Relaxed structures: BaMgBiF

In BaMgBiF, one F atom in 8 was replaced by S or Cl. All runs used one cell of 32 atoms, in which the atoms and the lattice relaxed.

BaMgBiF (P4/nmm), relaxed in r2SCAN+D3(BJ):
{"group": "P4/nmm", "origin": 2, "cell": {"a": 4.654, "c": 9.745}, "sites": [["Ba", "2c", 0.25, 0.25, 0.6354], ["Bi", "2c", 0.25, 0.25, 0.1836], ["F", "2b", 0.25, 0.75, 0.5], ["Mg", "2a", 0.25, 0.75, 0]]}

S substituting for F in BaMgBiF (P4/nmm), 1 in 8, spin-polarized, relaxed in r2SCAN:
{"group": "I-4m2", "cell": {"a": 9.357, "c": 20.53}, "sites": [["Ba", "8i", 0, 0.2467, 0.5673], ["Ba", "8i", 0, 0.2659, 0.0697], ["Bi", "8i", 0, 0.2475, 0.3368], ["Bi", "8i", 0, 0.2512, 0.8394], ["F", "2b", 0, 0, 0.5], ["F", "4f", 0, 0.5, 0.5032], ["F", "8g", 0.2379, 0.2379, 0.5], ["Mg", "2c", 0, 0.5, 0.25], ["Mg", "2d", 0, 0.5, 0.75], ["Mg", "4e", 0, 0, 0.2491], ["Mg", "8h", 0.2475, 0.2525, 0.75], ["S", "2a", 0, 0, 0]]}

S substituting for F in BaMgBiF (P4/nmm), 1 in 8, spin-polarized, relaxed in PBEsol:
{"group": "I-4m2", "cell": {"a": 9.28, "c": 20.125}, "sites": [["Ba", "8i", 0, 0.2468, 0.5672], ["Ba", "8i", 0, 0.2659, 0.0702], ["Bi", "8i", 0, 0.2465, 0.3389], ["Bi", "8i", 0, 0.2512, 0.8429], ["F", "2b", 0, 0, 0.5], ["F", "4f", 0, 0.5, 0.5028], ["F", "8g", 0.2384, 0.2384, 0.5], ["Mg", "2c", 0, 0.5, 0.25], ["Mg", "2d", 0, 0.5, 0.75], ["Mg", "4e", 0, 0, 0.2476], ["Mg", "8h", 0.2464, 0.2536, 0.75], ["S", "2a", 0, 0, 0]]}

S substituting for F in BaMgBiF (P4/nmm), 1 in 8, spin-polarized, relaxed in r2SCAN+D3(BJ):
{"group": "I-4m2", "cell": {"a": 9.308, "c": 20.307}, "sites": [["Ba", "8i", 0, 0.2469, 0.5678], ["Ba", "8i", 0, 0.2661, 0.0702], ["Bi", "8i", 0, 0.2472, 0.3374], ["Bi", "8i", 0, 0.2512, 0.8404], ["F", "2b", 0, 0, 0.5], ["F", "4f", 0, 0.5, 0.5034], ["F", "8g", 0.2386, 0.2386, 0.5], ["Mg", "2c", 0, 0.5, 0.25], ["Mg", "2d", 0, 0.5, 0.75], ["Mg", "4e", 0, 0, 0.2486], ["Mg", "8h", 0.2472, 0.2528, 0.75], ["S", "2a", 0, 0, 0]]}

Cl substituting for F in BaMgBiF (P4/nmm), 1 in 8, relaxed in r2SCAN:
{"group": "I-4m2", "cell": {"a": 9.398, "c": 20.051}, "sites": [["Ba", "8i", 0, 0.2494, 0.5667], ["Ba", "8i", 0, 0.2691, 0.0752], ["Bi", "8i", 0, 0.246, 0.3376], ["Bi", "8i", 0, 0.2513, 0.841], ["Cl", "2a", 0, 0, 0], ["F", "2b", 0, 0, 0.5], ["F", "4f", 0, 0.5, 0.0014], ["F", "8g", 0.2454, 0.2454, 0.5], ["Mg", "2c", 0, 0.5, 0.25], ["Mg", "2d", 0, 0.5, 0.75], ["Mg", "4e", 0, 0, 0.2463], ["Mg", "8h", 0.2462, 0.2538, 0.75]]}

Cl substituting for F in BaMgBiF (P4/nmm), 1 in 8, relaxed in PBEsol:
{"group": "I-4m2", "cell": {"a": 9.32, "c": 19.703}, "sites": [["Ba", "8i", 0, 0.2494, 0.5665], ["Ba", "8i", 0, 0.269, 0.0754], ["Bi", "8i", 0, 0.2452, 0.3397], ["Bi", "8i", 0, 0.2514, 0.844], ["Cl", "2a", 0, 0, 0], ["F", "2b", 0, 0, 0.5], ["F", "4f", 0, 0.5, 0.0016], ["F", "8g", 0.2454, 0.2454, 0.5], ["Mg", "2c", 0, 0.5, 0.25], ["Mg", "2d", 0, 0.5, 0.75], ["Mg", "4e", 0, 0, 0.2457], ["Mg", "8h", 0.2458, 0.2542, 0.75]]}

Cl substituting for F in BaMgBiF (P4/nmm), 1 in 8, relaxed in r2SCAN+D3(BJ):
{"group": "I-4m2", "cell": {"a": 9.35, "c": 19.845}, "sites": [["Ba", "8i", 0, 0.2495, 0.5671], ["Ba", "8i", 0, 0.2691, 0.0755], ["Bi", "8i", 0, 0.2456, 0.3381], ["Bi", "8i", 0, 0.2514, 0.8418], ["Cl", "2a", 0, 0, 0], ["F", "2b", 0, 0, 0.5], ["F", "4f", 0, 0.5, 0.0011], ["F", "8g", 0.2461, 0.2461, 0.5], ["Mg", "2c", 0, 0.5, 0.25], ["Mg", "2d", 0, 0.5, 0.75], ["Mg", "4e", 0, 0, 0.2461], ["Mg", "8h", 0.2461, 0.2539, 0.75]]}
